Relaxed structures from a DFT study of the etch step *PtCl2 + *Cl → PtCl3(g) (the Pt is an adatom, and takes Cl from the terrace) on Pt(111) with 0.9 Cl per nm² on its terrace

They can include metastable forms and reference structures, such as a clean host or a free molecule. Learned potentials proposed many of the starting structures, and made any amorphous part.

A slab (Cl3Pt65), relaxed in r2SCAN+rVV10 with the first 32 atoms held:
68
Lattice="11.1024 0 0 -5.5512 9.615 0 0 0 22.5" pbc="T T F"
Pt 0 1.603 6
Pt 2.776 1.603 6
Pt 5.551 1.603 6
Pt 8.327 1.603 6
Pt -1.388 4.006 6
Pt 1.388 4.006 6
Pt 4.163 4.006 6
Pt 6.939 4.006 6
Pt -2.776 6.41 6
Pt 0 6.41 6
Pt 2.776 6.41 6
Pt 5.551 6.41 6
Pt -4.163 8.814 6
Pt -1.388 8.814 6
Pt 1.388 8.814 6
Pt 4.163 8.814 6
Pt 1.388 0.801 8.266
Pt 4.163 0.801 8.266
Pt 6.939 0.801 8.266
Pt 9.715 0.801 8.266
Pt 0 3.205 8.266
Pt 2.776 3.205 8.266
Pt 5.551 3.205 8.266
Pt 8.327 3.205 8.266
Pt -1.388 5.609 8.266
Pt 1.388 5.609 8.266
Pt 4.163 5.609 8.266
Pt 6.939 5.609 8.266
Pt -2.776 8.012 8.266
Pt 0 8.012 8.266
Pt 2.776 8.012 8.266
Pt 5.551 8.012 8.266
Pt -0.007 0.012 10.492
Pt 2.785 0.028 10.515
Pt 5.561 0.001 10.49
Pt 8.323 0.016 10.5
Pt -1.392 2.414 10.495
Pt 1.398 2.414 10.523
Pt 4.163 2.407 10.518
Pt 6.944 2.447 10.542
Pt -2.777 4.826 10.507
Pt 0.022 4.809 10.527
Pt 2.773 4.828 10.522
Pt 5.536 4.802 10.53
Pt -4.164 7.218 10.495
Pt -1.41 7.207 10.523
Pt 1.406 7.225 10.519
Pt 4.179 7.209 10.555
Pt -0.012 1.639 12.78
Pt 2.774 1.557 12.825
Pt 5.562 1.582 12.786
Pt 8.353 1.602 12.816
Pt 6.961 3.918 12.807
Pt -1.386 4.02 12.768
Pt 4.188 4.035 12.773
Pt 1.327 4.069 12.815
Pt -2.679 6.496 12.789
Pt 0.014 6.478 12.795
Pt 2.729 6.53 12.846
Pt 5.478 6.516 12.775
Pt -4.181 8.85 12.752
Pt -1.337 8.846 12.797
Pt 1.39 8.889 12.82
Pt 4.155 8.913 12.807
Cl 6.936 5.641 14.579
Pt 2.789 3.992 15.036
Cl 2.794 1.739 15.213
Cl 2.793 6.249 15.22

A slab (Cl3Pt65), relaxed in r2SCAN+rVV10 with the first 32 atoms held:
68
Lattice="11.1024 0 0 -5.5512 9.615 0 0 0 22.5" pbc="T T F"
Pt 0 1.603 6
Pt 2.776 1.603 6
Pt 5.551 1.603 6
Pt 8.327 1.603 6
Pt -1.388 4.006 6
Pt 1.388 4.006 6
Pt 4.163 4.006 6
Pt 6.939 4.006 6
Pt -2.776 6.41 6
Pt 0 6.41 6
Pt 2.776 6.41 6
Pt 5.551 6.41 6
Pt -4.163 8.814 6
Pt -1.388 8.814 6
Pt 1.388 8.814 6
Pt 4.163 8.814 6
Pt 1.388 0.801 8.266
Pt 4.163 0.801 8.266
Pt 6.939 0.801 8.266
Pt 9.715 0.801 8.266
Pt 0 3.205 8.266
Pt 2.776 3.205 8.266
Pt 5.551 3.205 8.266
Pt 8.327 3.205 8.266
Pt -1.388 5.609 8.266
Pt 1.388 5.609 8.266
Pt 4.163 5.609 8.266
Pt 6.939 5.609 8.266
Pt -2.776 8.012 8.266
Pt 0 8.012 8.266
Pt 2.776 8.012 8.266
Pt 5.551 8.012 8.266
Pt 2.768 0.026 10.515
Pt 5.559 0.009 10.492
Pt 8.333 0.011 10.499
Pt -1.391 2.442 10.54
Pt 1.391 2.405 10.518
Pt 4.155 2.412 10.523
Pt 6.945 2.41 10.495
Pt -2.772 4.821 10.507
Pt 0.017 4.799 10.531
Pt 2.78 4.824 10.523
Pt 5.531 4.806 10.526
Pt -4.138 7.202 10.526
Pt -1.386 7.215 10.496
Pt 4.148 7.221 10.52
Pt 5.545 9.612 10.489
Pt 1.372 7.205 10.553
Pt -0.005 1.575 12.784
Pt 2.783 1.551 12.827
Pt 5.569 1.63 12.779
Pt 8.306 1.592 12.814
Pt -1.407 3.909 12.805
Pt 1.365 4.028 12.774
Pt 6.941 4.011 12.769
Pt 4.228 4.06 12.816
Pt -2.866 6.487 12.793
Pt 0.077 6.509 12.775
Pt 2.826 6.52 12.847
Pt 5.542 6.469 12.796
Pt -4.206 8.84 12.796
Pt -1.367 8.844 12.752
Pt 1.402 8.904 12.805
Pt 4.169 8.879 12.817
Cl -1.382 5.639 14.579
Pt 2.764 3.987 15.037
Cl 2.768 1.734 15.216
Cl 2.76 6.244 15.223

A slab (Cl3Pt65), relaxed in r2SCAN+rVV10 with the first 32 atoms held:
68
Lattice="11.1024 0 0 -5.5512 9.615 0 0 0 22.5" pbc="T T F"
Pt 0 1.603 6
Pt 2.776 1.603 6
Pt 5.551 1.603 6
Pt 8.327 1.603 6
Pt -1.388 4.006 6
Pt 1.388 4.006 6
Pt 4.163 4.006 6
Pt 6.939 4.006 6
Pt -2.776 6.41 6
Pt 0 6.41 6
Pt 2.776 6.41 6
Pt 5.551 6.41 6
Pt -4.163 8.814 6
Pt -1.388 8.814 6
Pt 1.388 8.814 6
Pt 4.163 8.814 6
Pt 1.388 0.801 8.266
Pt 4.163 0.801 8.266
Pt 6.939 0.801 8.266
Pt 9.715 0.801 8.266
Pt 0 3.205 8.266
Pt 2.776 3.205 8.266
Pt 5.551 3.205 8.266
Pt 8.327 3.205 8.266
Pt -1.388 5.609 8.266
Pt 1.388 5.609 8.266
Pt 4.163 5.609 8.266
Pt 6.939 5.609 8.266
Pt -2.776 8.012 8.266
Pt 0 8.012 8.266
Pt 2.776 8.012 8.266
Pt 5.551 8.012 8.266
Pt 5.565 0 10.492
Pt 8.336 0 10.495
Pt -1.355 2.379 10.54
Pt 1.39 2.421 10.529
Pt 6.953 2.401 10.5
Pt 0.003 4.808 10.518
Pt 2.794 4.8 10.523
Pt 5.553 4.785 10.52
Pt 8.321 4.8 10.489
Pt -4.156 7.234 10.526
Pt -1.369 7.19 10.515
Pt 1.392 7.198 10.522
Pt 4.154 7.191 10.526
Pt -5.536 9.608 10.507
Pt -2.77 9.612 10.495
Pt 4.152 2.391 10.554
Pt -0.088 1.628 12.803
Pt 2.902 1.614 12.774
Pt 5.64 1.563 12.807
Pt 8.312 1.583 12.815
Pt -1.411 4.008 12.784
Pt 1.399 3.971 12.774
Pt 4.288 3.988 12.847
Pt 7.002 3.969 12.82
Pt -2.773 6.352 12.795
Pt -0.039 6.436 12.825
Pt 2.86 6.433 12.815
Pt 5.602 6.365 12.795
Pt -4.138 8.69 12.792
Pt -1.348 8.812 12.751
Pt 1.425 8.808 12.779
Pt 4.173 8.807 12.768
Cl 1.42 0.787 14.578
Pt 2.063 5.208 15.036
Cl 4.012 4.071 15.221
Cl 0.116 6.342 15.214

A slab (Cl3Pt65), relaxed in r2SCAN+rVV10 with the first 32 atoms held:
68
Lattice="11.1024 0 0 -5.5512 9.615 0 0 0 25" pbc="T T F"
Pt 0 1.603 6
Pt 2.776 1.603 6
Pt 5.551 1.603 6
Pt 8.327 1.603 6
Pt -1.388 4.006 6
Pt 1.388 4.006 6
Pt 4.163 4.006 6
Pt 6.939 4.006 6
Pt -2.776 6.41 6
Pt 0 6.41 6
Pt 2.776 6.41 6
Pt 5.551 6.41 6
Pt -4.163 8.814 6
Pt -1.388 8.814 6
Pt 1.388 8.814 6
Pt 4.163 8.814 6
Pt 1.388 0.801 8.266
Pt 4.163 0.801 8.266
Pt 6.939 0.801 8.266
Pt 9.715 0.801 8.266
Pt 0 3.205 8.266
Pt 2.776 3.205 8.266
Pt 5.551 3.205 8.266
Pt 8.327 3.205 8.266
Pt -1.388 5.609 8.266
Pt 1.388 5.609 8.266
Pt 4.163 5.609 8.266
Pt 6.939 5.609 8.266
Pt -2.776 8.012 8.266
Pt 0 8.012 8.266
Pt 2.776 8.012 8.266
Pt 5.551 8.012 8.266
Pt 5.565 0 10.492
Pt 8.337 -0.001 10.495
Pt -1.355 2.379 10.539
Pt 1.39 2.42 10.53
Pt 6.954 2.4 10.5
Pt 0.003 4.807 10.518
Pt 2.794 4.8 10.522
Pt 5.554 4.785 10.52
Pt 8.322 4.799 10.49
Pt -4.157 7.234 10.526
Pt -1.369 7.189 10.515
Pt 1.392 7.198 10.523
Pt 4.154 7.191 10.527
Pt -5.536 9.608 10.507
Pt -2.77 9.611 10.496
Pt 4.153 2.39 10.554
Pt -0.087 1.628 12.802
Pt 2.903 1.613 12.774
Pt 5.642 1.561 12.807
Pt 8.314 1.582 12.815
Pt -1.409 4.007 12.784
Pt 1.399 3.971 12.774
Pt 4.288 3.985 12.846
Pt 7.002 3.968 12.819
Pt -2.773 6.35 12.796
Pt -0.039 6.435 12.825
Pt 2.86 6.432 12.814
Pt 5.602 6.363 12.796
Pt -4.138 8.689 12.793
Pt -1.347 8.811 12.751
Pt 1.426 8.808 12.78
Pt 4.174 8.806 12.769
Cl 1.421 0.785 14.578
Pt 2.066 5.207 15.036
Cl 4.016 4.073 15.221
Cl 0.12 6.342 15.214

A slab (Cl3Pt65), relaxed in r2SCAN+rVV10 with the first 32 atoms held:
68
Lattice="11.1024 0 0 -5.5512 9.615 0 0 0 25" pbc="T T F"
Pt 0 1.603 6
Pt 2.776 1.603 6
Pt 5.551 1.603 6
Pt 8.327 1.603 6
Pt -1.388 4.006 6
Pt 1.388 4.006 6
Pt 4.163 4.006 6
Pt 6.939 4.006 6
Pt -2.776 6.41 6
Pt 0 6.41 6
Pt 2.776 6.41 6
Pt 5.551 6.41 6
Pt -4.163 8.814 6
Pt -1.388 8.814 6
Pt 1.388 8.814 6
Pt 4.163 8.814 6
Pt 1.388 0.801 8.266
Pt 4.163 0.801 8.266
Pt 6.939 0.801 8.266
Pt 9.715 0.801 8.266
Pt 0 3.205 8.266
Pt 2.776 3.205 8.266
Pt 5.551 3.205 8.266
Pt 8.327 3.205 8.266
Pt -1.388 5.609 8.266
Pt 1.388 5.609 8.266
Pt 4.163 5.609 8.266
Pt 6.939 5.609 8.266
Pt -2.776 8.012 8.266
Pt 0 8.012 8.266
Pt 2.776 8.012 8.266
Pt 5.551 8.012 8.266
Pt 2.781 0.005 10.482
Pt 11.097 0.005 10.483
Pt 1.388 2.401 10.497
Pt 6.939 2.407 10.512
Pt -0.006 4.807 10.507
Pt 2.783 4.808 10.508
Pt -1.392 7.217 10.497
Pt 1.389 7.221 10.508
Pt 4.168 7.217 10.498
Pt 6.939 7.208 10.482
Pt -1.393 2.426 10.553
Pt 4.17 2.426 10.552
Pt -2.761 4.796 10.555
Pt 5.537 4.795 10.556
Pt 0.02 9.614 10.554
Pt 2.755 9.613 10.555
Pt 1.388 3.88 12.715
Pt -0.116 6.485 12.717
Pt 2.895 6.486 12.72
Pt -0.004 1.557 12.789
Pt 2.782 1.558 12.788
Pt 5.56 1.616 12.804
Pt 8.32 1.616 12.804
Pt 6.94 4.006 12.804
Pt -2.823 6.442 12.79
Pt 5.602 6.442 12.791
Pt -4.162 8.822 12.796
Pt -1.43 8.854 12.79
Pt 4.208 8.853 12.792
Pt -1.359 4.032 12.941
Pt 4.137 4.033 12.939
Pt 1.39 8.788 12.94
Pt 1.388 5.616 14.594
Cl -0.707 4.402 15.23
Cl 3.482 4.401 15.229
Cl 1.383 8.032 15.229

A slab (Cl3Pt65), relaxed in r2SCAN+rVV10 with the first 32 atoms held:
68
Lattice="11.1024 0 0 -5.5512 9.615 0 0 0 25" pbc="T T F"
Pt 0 1.603 6
Pt 2.776 1.603 6
Pt 5.551 1.603 6
Pt 8.327 1.603 6
Pt -1.388 4.006 6
Pt 1.388 4.006 6
Pt 4.163 4.006 6
Pt 6.939 4.006 6
Pt -2.776 6.41 6
Pt 0 6.41 6
Pt 2.776 6.41 6
Pt 5.551 6.41 6
Pt -4.163 8.814 6
Pt -1.388 8.814 6
Pt 1.388 8.814 6
Pt 4.163 8.814 6
Pt 1.388 0.801 8.266
Pt 4.163 0.801 8.266
Pt 6.939 0.801 8.266
Pt 9.715 0.801 8.266
Pt 0 3.205 8.266
Pt 2.776 3.205 8.266
Pt 5.551 3.205 8.266
Pt 8.327 3.205 8.266
Pt -1.388 5.609 8.266
Pt 1.388 5.609 8.266
Pt 4.163 5.609 8.266
Pt 6.939 5.609 8.266
Pt -2.776 8.012 8.266
Pt 0 8.012 8.266
Pt 2.776 8.012 8.266
Pt 5.551 8.012 8.266
Pt 0.002 0.006 10.497
Pt 2.775 0.025 10.52
Pt 5.547 0.006 10.497
Pt 8.326 0.012 10.504
Pt -1.389 2.415 10.501
Pt 1.395 2.413 10.534
Pt 4.155 2.413 10.533
Pt 6.939 2.415 10.501
Pt -2.776 4.812 10.506
Pt 0.02 4.798 10.532
Pt 2.775 4.819 10.538
Pt 5.529 4.798 10.532
Pt -4.162 7.211 10.489
Pt -1.39 7.211 10.488
Pt 1.395 7.213 10.526
Pt 4.155 7.214 10.526
Pt -0.033 1.624 12.776
Pt 2.774 1.553 12.829
Pt 5.58 1.624 12.776
Pt 8.325 1.634 12.797
Pt -1.398 4.026 12.799
Pt 1.365 4.044 12.849
Pt 4.182 4.045 12.848
Pt 6.946 4.026 12.799
Pt -2.777 6.418 12.797
Pt -0.04 6.438 12.778
Pt 5.588 6.439 12.778
Pt 2.773 6.499 12.833
Pt -4.177 8.8 12.778
Pt -1.378 8.8 12.778
Pt 1.373 8.868 12.782
Pt 4.174 8.868 12.782
Pt 2.775 4.003 15.108
Cl 2.776 1.711 15.161
Cl 2.775 6.298 15.162
Cl 2.762 4.006 17.375

A slab (Cl3Pt65), relaxed in r2SCAN+rVV10 with the first 32 atoms held:
68
Lattice="11.1024 0 0 -5.5512 9.615 0 0 0 25" pbc="T T F"
Pt 0 1.603 6
Pt 2.776 1.603 6
Pt 5.551 1.603 6
Pt 8.327 1.603 6
Pt -1.388 4.006 6
Pt 1.388 4.006 6
Pt 4.163 4.006 6
Pt 6.939 4.006 6
Pt -2.776 6.41 6
Pt 0 6.41 6
Pt 2.776 6.41 6
Pt 5.551 6.41 6
Pt -4.163 8.814 6
Pt -1.388 8.814 6
Pt 1.388 8.814 6
Pt 4.163 8.814 6
Pt 1.388 0.801 8.266
Pt 4.163 0.801 8.266
Pt 6.939 0.801 8.266
Pt 9.715 0.801 8.266
Pt 0 3.205 8.266
Pt 2.776 3.205 8.266
Pt 5.551 3.205 8.266
Pt 8.327 3.205 8.266
Pt -1.388 5.609 8.266
Pt 1.388 5.609 8.266
Pt 4.163 5.609 8.266
Pt 6.939 5.609 8.266
Pt -2.776 8.012 8.266
Pt 0 8.012 8.266
Pt 2.776 8.012 8.266
Pt 5.551 8.012 8.266
Pt 8.327 0.002 10.5
Pt 1.391 2.378 10.504
Pt 4.162 2.378 10.504
Pt 6.941 2.403 10.5
Pt 9.713 2.403 10.499
Pt -2.775 4.822 10.505
Pt -0.021 4.822 10.504
Pt 2.776 4.808 10.501
Pt 5.573 4.822 10.504
Pt 1.364 7.223 10.505
Pt 4.188 7.223 10.505
Pt -5.538 9.608 10.505
Pt -0.012 9.608 10.505
Pt 2.776 0.013 10.58
Pt -1.376 7.205 10.579
Pt 6.929 7.205 10.58
Pt 1.286 3.948 12.685
Pt 4.267 3.949 12.686
Pt 2.778 6.531 12.686
Pt -0.036 1.572 12.791
Pt 5.589 1.572 12.792
Pt 8.328 1.603 12.805
Pt -1.432 3.99 12.792
Pt 6.985 3.991 12.792
Pt -2.774 6.41 12.831
Pt -4.162 8.815 12.831
Pt -1.387 8.815 12.831
Pt 1.38 8.862 12.792
Pt 4.173 8.862 12.792
Pt 2.777 1.617 12.941
Pt 0.013 6.404 12.941
Pt 5.543 6.405 12.942
Pt 2.775 4.809 14.589
Cl 2.783 2.407 15.223
Cl 0.695 6.008 15.223
Cl 4.857 6.008 15.223
